Relaxed structures: F-43m CdTe(111)A on R-3m Bi2Te3(0001)

4 cells of CdTe(111)A on 4 of Bi2Te3(0001), with [01-1] along [1-210]; the film is strained by −4.8% and −4.8% in the plane and +4.2% along its normal. The learned potential PET-MAD placed the film on the substrate, for up to three pairs of terminations. DFT then relaxed up to 6 Å on each side of the interface, with the rest of the substrate held and the rest of the film rigid, and the same atoms of each slab alone.

The interface (24 Bi, 24 Cd and 60 Te atoms), relaxed in r2SCAN+rVV10:
108
Lattice="8.7864 0 0 -4.3932 7.6092 0 0 0 67.2" pbc="T T F"
Te 0.007 0.005 7.283
Te 4.4 0.005 7.283
Te -2.189 3.81 7.283
Te 2.204 3.81 7.283
Bi 2.203 1.273 8.99
Bi 6.597 1.273 8.99
Bi 0.007 5.078 8.99
Bi 4.4 5.078 8.99
Te 0.003 2.54 11.054
Te 4.397 2.54 11.054
Te -2.193 6.345 11.054
Te 2.2 6.345 11.054
Bi 0 0 13.09
Bi 4.393 0 13.09
Bi -2.197 3.805 13.09
Bi 2.197 3.805 13.09
Te 2.197 1.268 14.809
Te 6.59 1.268 14.809
Te 0 5.073 14.809
Te 4.393 5.073 14.809
Te 0 2.536 17.822
Te 4.393 2.536 17.822
Te -2.197 6.341 17.822
Te 2.197 6.341 17.822
Bi 0 0 19.541
Bi 4.393 0 19.541
Bi -2.197 3.805 19.541
Bi 2.197 3.805 19.541
Te 2.197 1.268 21.579
Te 6.59 1.268 21.579
Te 0 5.073 21.579
Te 4.393 5.073 21.579
Bi 0 2.536 23.617
Bi 4.393 2.536 23.617
Bi -2.197 6.341 23.617
Bi 2.197 6.341 23.617
Te 0 0 25.336
Te 4.393 0 25.336
Te -2.197 3.805 25.336
Te 2.197 3.805 25.336
Te 2.197 1.268 28.349
Te 6.59 1.268 28.349
Te 0 5.073 28.349
Te 4.393 5.073 28.349
Bi 0 2.536 30.068
Bi 4.393 2.536 30.068
Bi -2.197 6.341 30.068
Bi 2.197 6.341 30.068
Te 4.389 0 32.105
Te 8.78 0.002 32.12
Te 2.19 3.807 32.12
Te 6.584 3.807 32.123
Bi 4.39 5.072 34.15
Bi 2.164 1.284 34.151
Bi 6.615 1.287 34.153
Bi -0.007 5.038 34.154
Te 2.186 6.344 35.849
Te -0.004 2.536 35.906
Te 4.385 2.538 35.852
Te -2.205 6.343 35.852
Cd 2.324 6.264 39.029
Cd 4.381 2.801 39.053
Cd -2.435 6.209 39.052
Te -0.036 0.401 39.305
Te -1.829 3.585 39.307
Te 1.824 3.63 39.304
Te 4.336 0.028 39.403
Cd 8.753 0.015 42.093
Cd 2.157 3.814 42.093
Cd 6.586 3.796 42.095
Cd 4.351 0.015 42.213
Te 4.377 5.072 43.213
Te 2.143 1.291 43.278
Te 6.575 1.274 43.278
Te -0.024 5.069 43.278
Cd 2.158 1.278 46.056
Cd 6.552 1.278 46.056
Cd -0.038 5.082 46.056
Cd 4.355 5.082 46.056
Te -0.038 2.546 47.181
Te 4.356 2.546 47.181
Te -2.234 6.35 47.181
Te 2.159 6.35 47.181
Cd -0.038 2.546 49.983
Cd 4.355 2.546 49.983
Cd -2.235 6.35 49.983
Cd 2.158 6.35 49.983
Te 4.355 0.009 51.107
Te 8.749 0.009 51.107
Te 2.159 3.814 51.107
Te 6.552 3.814 51.107
Cd 4.355 0.009 53.909
Cd 8.748 0.009 53.909
Cd 2.158 3.814 53.909
Cd 6.552 3.814 53.909
Te 2.159 1.278 55.033
Te 6.552 1.278 55.033
Te -0.038 5.082 55.033
Te 4.355 5.082 55.033
Cd 2.489 1.452 57.75
Cd 0.117 5.161 57.825
Cd 6.572 1.149 57.876
Cd 4.257 5.188 57.877
Te 0.11 2.447 58.961
Te -2.232 6.513 58.983
Te 2.15 6.35 59.23
Te 4.479 2.632 59.276
Cd -1.949 3.965 59.889

The strained slab of F-43m CdTe(111)A alone (24 Cd and 24 Te atoms), relaxed in r2SCAN+rVV10:
48
Lattice="8.7864 0 0 -4.3932 7.6092 0 0 0 34.56" pbc="T T F"
Te 4.345 0.028 7.022
Te -0.03 0.414 7.01
Cd 4.376 2.819 6.991
Te -1.833 3.59 7.01
Te 1.819 3.634 7.002
Cd -2.445 6.209 6.992
Cd 2.354 6.256 6.992
Cd 4.354 0.016 9.848
Cd 8.755 0.038 9.814
Cd 2.133 3.802 9.809
Cd 6.591 3.793 9.815
Te 4.366 5.076 10.91
Te 2.165 1.28 10.978
Te 6.557 1.269 10.978
Te -0.03 5.089 10.977
Cd 2.158 1.266 13.762
Cd 6.551 1.266 13.762
Cd -0.039 5.07 13.762
Cd 4.354 5.07 13.762
Te -0.038 2.534 14.886
Te 4.355 2.534 14.886
Te -2.235 6.338 14.886
Te 2.158 6.338 14.886
Cd -0.039 2.534 17.688
Cd 4.354 2.534 17.688
Cd -2.235 6.338 17.688
Cd 2.158 6.338 17.688
Te 2.158 3.802 18.813
Te 6.551 3.802 18.813
Te -0.038 7.606 18.813
Te 4.355 7.606 18.813
Cd 2.158 3.802 21.615
Cd 6.551 3.802 21.615
Cd -0.039 7.606 21.615
Cd 4.354 7.606 21.615
Te 2.158 1.265 22.739
Te 6.551 1.265 22.739
Te -0.038 5.07 22.739
Te 4.355 5.07 22.739
Cd 2.488 1.439 25.456
Cd 0.117 5.148 25.53
Cd 6.571 1.137 25.582
Cd 4.256 5.176 25.582
Te 0.11 2.435 26.666
Te -2.232 6.5 26.689
Te 2.149 6.338 26.935
Te 4.479 2.62 26.981
Cd -1.95 3.953 27.594

The interface (24 Bi, 24 Cd and 60 Te atoms), relaxed in r2SCAN+rVV10:
108
Lattice="8.7864 0 0 -4.3932 7.6092 0 0 0 67.2" pbc="T T F"
Te 0.007 0.005 6.575
Te 4.4 0.005 6.575
Te -2.189 3.81 6.575
Te 2.204 3.81 6.575
Bi 2.203 1.273 8.282
Bi 6.597 1.273 8.282
Bi 0.007 5.078 8.282
Bi 4.4 5.078 8.282
Te 0.003 2.54 10.346
Te 4.397 2.54 10.346
Te -2.193 6.345 10.346
Te 2.2 6.345 10.346
Bi 0 0 12.382
Bi 4.393 0 12.382
Bi -2.197 3.805 12.382
Bi 2.197 3.805 12.382
Te 2.197 1.268 14.101
Te 6.59 1.268 14.101
Te 0 5.073 14.101
Te 4.393 5.073 14.101
Te 0 2.536 17.114
Te 4.393 2.536 17.114
Te -2.197 6.341 17.114
Te 2.197 6.341 17.114
Bi 0 0 18.833
Bi 4.393 0 18.833
Bi -2.197 3.805 18.833
Bi 2.197 3.805 18.833
Te 2.197 1.268 20.871
Te 6.59 1.268 20.871
Te 0 5.073 20.871
Te 4.393 5.073 20.871
Bi 0 2.536 22.91
Bi 4.393 2.536 22.91
Bi -2.197 6.341 22.91
Bi 2.197 6.341 22.91
Te 0 0 24.629
Te 4.393 0 24.629
Te -2.197 3.805 24.629
Te 2.197 3.805 24.629
Te 2.197 1.268 27.641
Te 6.59 1.268 27.641
Te 0 5.073 27.641
Te 4.393 5.073 27.641
Bi 0 2.536 29.36
Bi 4.393 2.536 29.36
Bi -2.197 6.341 29.36
Bi 2.197 6.341 29.36
Te -2.198 3.842 31.393
Te 2.189 3.809 31.441
Te -4.367 7.597 31.388
Te -0.029 7.596 31.396
Bi 6.59 1.272 33.388
Bi 2.195 1.259 33.47
Bi -0.006 5.077 33.478
Bi 4.4 5.079 33.465
Te 4.448 2.506 35.134
Te 2.195 6.415 35.14
Te -0.056 2.507 35.151
Te -2.204 6.345 35.216
Te 2.278 3.829 37.681
Cd 0.401 2.768 39.552
Cd 4.133 2.775 39.601
Cd 2.295 5.964 39.592
Cd -2.091 6.403 40.335
Te -0.058 0.122 40.592
Te 4.66 0.125 40.599
Te -2.107 3.691 40.596
Te 2.254 3.815 41.394
Cd 0.127 0.087 43.512
Cd 4.567 0.084 43.515
Cd -2.042 3.848 43.513
Cd 2.356 3.879 44.038
Te 2.352 1.338 44.759
Te 6.745 1.338 44.759
Te 0.155 5.143 44.759
Te 4.548 5.143 44.759
Cd 2.351 1.338 47.562
Cd 6.744 1.338 47.562
Cd 0.155 5.143 47.562
Cd 4.548 5.143 47.562
Te 0.155 2.606 48.686
Te 4.548 2.606 48.686
Te -2.042 6.411 48.686
Te 2.351 6.411 48.686
Cd 0.155 2.606 51.488
Cd 4.548 2.606 51.488
Cd -2.042 6.411 51.488
Cd 2.351 6.411 51.488
Te 0.155 0.07 52.612
Te 4.548 0.07 52.612
Te -2.042 3.874 52.612
Te 2.351 3.874 52.612
Cd 0.155 0.07 55.414
Cd 4.548 0.07 55.414
Cd -2.042 3.874 55.414
Cd 2.351 3.874 55.414
Te 6.754 1.343 56.549
Te 0.154 5.131 56.549
Te 4.548 5.143 56.48
Te 2.342 1.344 56.552
Cd 2.783 1.102 59.305
Cd 6.321 1.096 59.305
Cd 4.553 5.154 59.27
Cd 0.156 5.642 59.302
Te 4.555 2.704 60.645
Te -2.114 6.377 60.646
Te 2.428 6.37 60.645

The strained slab of F-43m CdTe(111)A alone (24 Cd and 24 Te atoms), relaxed in r2SCAN+rVV10:
48
Lattice="8.7864 0 0 -4.3932 7.6092 0 0 0 36" pbc="T T F"
Te 2.339 3.85 6.455
Cd 0.493 2.809 8.398
Cd 4.162 2.803 8.428
Cd 2.339 5.952 8.423
Cd -2.058 6.415 9.285
Te -0.027 0.15 9.447
Te -2.053 3.694 9.449
Te 4.705 0.14 9.451
Te 2.322 3.838 10.251
Cd 0.148 0.094 12.365
Cd 4.594 0.091 12.366
Cd -2.02 3.85 12.365
Cd 2.377 3.883 12.901
Te 2.376 1.343 13.612
Te 6.769 1.343 13.612
Te 0.179 5.148 13.612
Te 4.572 5.148 13.612
Cd 2.376 1.343 16.415
Cd 6.769 1.343 16.415
Cd 0.179 5.148 16.415
Cd 4.572 5.148 16.415
Te 0.179 2.612 17.539
Te 4.572 2.612 17.539
Te -2.017 6.416 17.539
Te 2.376 6.416 17.539
Cd 0.179 2.612 20.341
Cd 4.572 2.612 20.341
Cd -2.018 6.416 20.341
Cd 2.376 6.416 20.341
Te 0.179 0.075 21.465
Te 4.572 0.075 21.465
Te -2.017 3.88 21.465
Te 2.376 3.88 21.465
Cd 0.179 0.075 24.267
Cd 4.572 0.075 24.267
Cd -2.018 3.88 24.267
Cd 2.376 3.88 24.267
Te 4.572 5.148 25.333
Te 2.366 1.35 25.405
Te 6.779 1.349 25.402
Te 0.179 5.137 25.403
Cd 4.577 5.16 28.123
Cd 2.807 1.107 28.158
Cd 6.346 1.101 28.159
Cd 0.18 5.648 28.155
Te 4.579 2.71 29.498
Te -2.089 6.383 29.499
Te 2.452 6.375 29.498
